Relaxed point defects in CaMgMo6S8 (P1)

Each is one defect in a periodic cell, named by the atoms that it adds and removes. Nearby atoms may have rearranged, and its site needn't be the most stable one. Unless it was free, the lattice is the bulk crystal's, which may come from another functional.

One S vacancy (Ca4Mg4Mo24S31), relaxed in r2SCAN:
63
Lattice="5.3459 6.6924 6.7 -6.2295 -6.7372 6.7748 0.8307 -13.5067 13.5071" pbc="T T T"
Mo -1.563 -2.741 3.022
S 1.86 0.774 4.856
Mo -2.739 -3.721 5.147
Mo 3.029 3.016 5.122
Ca 0.401 -0.594 6.744
S 3.706 2.653 7.636
Mo 2.434 -3.018 8.344
S 1.275 -5.204 8.357
S -2.225 -7.435 8.624
S 0.349 -1.97 9.217
S -5.4 -8.645 9.291
Mo 2.604 1.618 9.548
Mo -3.198 -5.043 9.57
Mo -2.061 -2.784 9.728
Mo -1.153 -9.474 9.759
Mg -0.132 -6.689 10.018
Mo 1.222 -3.987 10.489
Mo 2.395 -1.642 10.639
Mo -3.368 -8.33 10.684
S -1.183 -4.723 10.993
S 4.63 1.97 10.987
S 2.281 -5.969 11.599
S 1.44 0.76 11.594
Mo -2.331 -10.442 11.91
S -1.243 -8.187 11.89
Mo 3.437 -3.74 11.877
S 4.507 -1.48 11.851
S -4.464 -9.434 12.618
S 1.3 -2.724 12.582
Ca 0.844 -7.383 13.505
Ca -0.091 -0.631 13.476
S -1.674 -10.817 14.418
S 4.12 -4.089 14.376
S 1.705 -11.95 15.127
Mo 2.864 -9.781 15.123
S 0.855 -5.21 15.095
Mo 2.003 -3.016 15.079
S -1.805 -14.242 15.403
S -2.68 -7.506 15.363
S 0.775 -8.686 16.01
S -4.975 -15.403 16.06
Mo -2.783 -11.845 16.332
Mo 3.014 -5.113 16.292
Mo -1.614 -9.511 16.505
Mg -0.576 -6.716 16.729
Mg 0.299 -13.444 16.781
Mo 0.797 -3.991 17.226
Mo 1.638 -10.737 17.254
Mo 2.818 -8.389 17.402
Mo -2.944 -15.113 17.46
S 5.039 -4.761 17.718
S -0.768 -11.49 17.765
S 1.842 -5.972 18.335
S 4.931 -8.213 18.616
S -0.828 -14.982 18.668
S 1.737 -9.484 19.345
S -3.991 -16.234 19.415
Ca 0.35 -7.394 20.224
S 1.268 -11.975 21.876
Mo 2.422 -9.789 21.852
S -2.266 -14.27 22.113
Mg -0.197 -13.495 23.496
Mo 1.216 -10.766 24
